Relaxed structures: Ru(0001) on NbC(001) (rock salt structure)

The metal film is strained to fit the substrate, and the learned potential PET-MAD placed it. DFT then relaxed the substrate's upper half and the film's two nearest planes, with the rest of the film rigid.

The substrate's slab alone (28 C and 28 Nb atoms), relaxed in r2SCAN+rVV10:
56
Lattice="3.1645 3.1645 0 -12.6581 9.4936 0 0 0 26.344" pbc="T T F"
C -3.165 3.163 5.5
C -0.001 3.163 5.5
C 3.164 3.163 5.5
C -6.33 6.328 5.5
C -3.165 6.328 5.5
C -9.494 9.492 5.5
C -6.33 9.492 5.5
Nb -1.583 1.582 5.676
Nb 1.582 1.582 5.676
Nb -4.747 4.746 5.676
Nb -1.583 4.746 5.676
Nb -7.912 7.911 5.676
Nb -4.747 7.911 5.676
Nb -7.912 11.075 5.676
Nb 0 0 7.774
C -1.582 1.582 7.774
C 1.582 1.582 7.774
Nb -3.164 3.164 7.774
Nb 0 3.164 7.774
C -4.747 4.747 7.774
C -1.582 4.747 7.774
Nb -6.329 6.329 7.774
Nb -3.164 6.329 7.774
C -7.911 7.911 7.774
C -4.747 7.911 7.774
Nb -9.494 9.494 7.774
Nb -6.329 9.494 7.774
C -7.911 11.076 7.774
Nb -1.583 1.581 9.941
Nb 1.581 1.581 9.941
Nb -4.748 4.745 9.941
Nb -1.583 4.745 9.941
Nb -7.912 7.91 9.941
Nb -4.748 7.91 9.941
Nb -7.912 11.075 9.941
C -3.166 3.163 10.055
C -0.001 3.163 10.055
C 3.164 3.163 10.055
C -6.33 6.328 10.055
C -3.165 6.328 10.055
C -9.495 9.492 10.055
C -6.33 9.492 10.055
Nb -3.166 3.163 12.106
Nb -0.001 3.163 12.106
Nb 3.164 3.163 12.106
Nb -6.33 6.328 12.106
Nb -3.166 6.328 12.106
Nb -9.495 9.492 12.106
Nb -6.33 9.492 12.106
C -1.583 1.581 12.276
C 1.581 1.581 12.276
C -4.748 4.745 12.276
C -1.583 4.745 12.276
C -7.912 7.91 12.276
C -4.748 7.91 12.276
C -7.912 11.075 12.276

The strained film alone (44 Ru atoms), relaxed in r2SCAN+rVV10:
44
Lattice="3.1645 3.1645 0 -12.6581 9.4936 0 0 0 26.344" pbc="T T F"
Ru -0.57 1.81 14.497
Ru 2.019 2.386 14.497
Ru -2.584 3.824 14.497
Ru 0.006 4.399 14.497
Ru -4.598 5.838 14.497
Ru -2.008 6.413 14.497
Ru -9.2 7.276 14.497
Ru -6.611 7.852 14.497
Ru -4.022 8.427 14.497
Ru -11.214 9.29 14.497
Ru -8.625 9.865 14.497
Ru 0.936 1.3 16.538
Ru -1.078 3.314 16.538
Ru 1.511 3.889 16.538
Ru -5.681 4.753 16.538
Ru -3.092 5.328 16.538
Ru -0.503 5.903 16.538
Ru -7.695 6.766 16.538
Ru -5.106 7.342 16.538
Ru -9.709 8.78 16.538
Ru -7.12 9.355 16.538
Ru -9.133 11.369 16.538
Ru -0.559 1.821 18.656
Ru 2.03 2.396 18.656
Ru -2.573 3.835 18.656
Ru 0.016 4.41 18.656
Ru -4.587 5.848 18.656
Ru -1.997 6.424 18.656
Ru -9.19 7.287 18.656
Ru -6.6 7.862 18.656
Ru -4.011 8.438 18.656
Ru -11.203 9.301 18.656
Ru -8.614 9.876 18.656
Ru 0.975 1.341 20.784
Ru -3.628 2.78 20.784
Ru -1.038 3.355 20.784
Ru 1.551 3.93 20.784
Ru -5.641 4.794 20.784
Ru -3.052 5.369 20.784
Ru -7.655 6.807 20.784
Ru -5.066 7.383 20.784
Ru -9.669 8.821 20.784
Ru -7.08 9.396 20.784
Ru -9.094 11.41 20.784
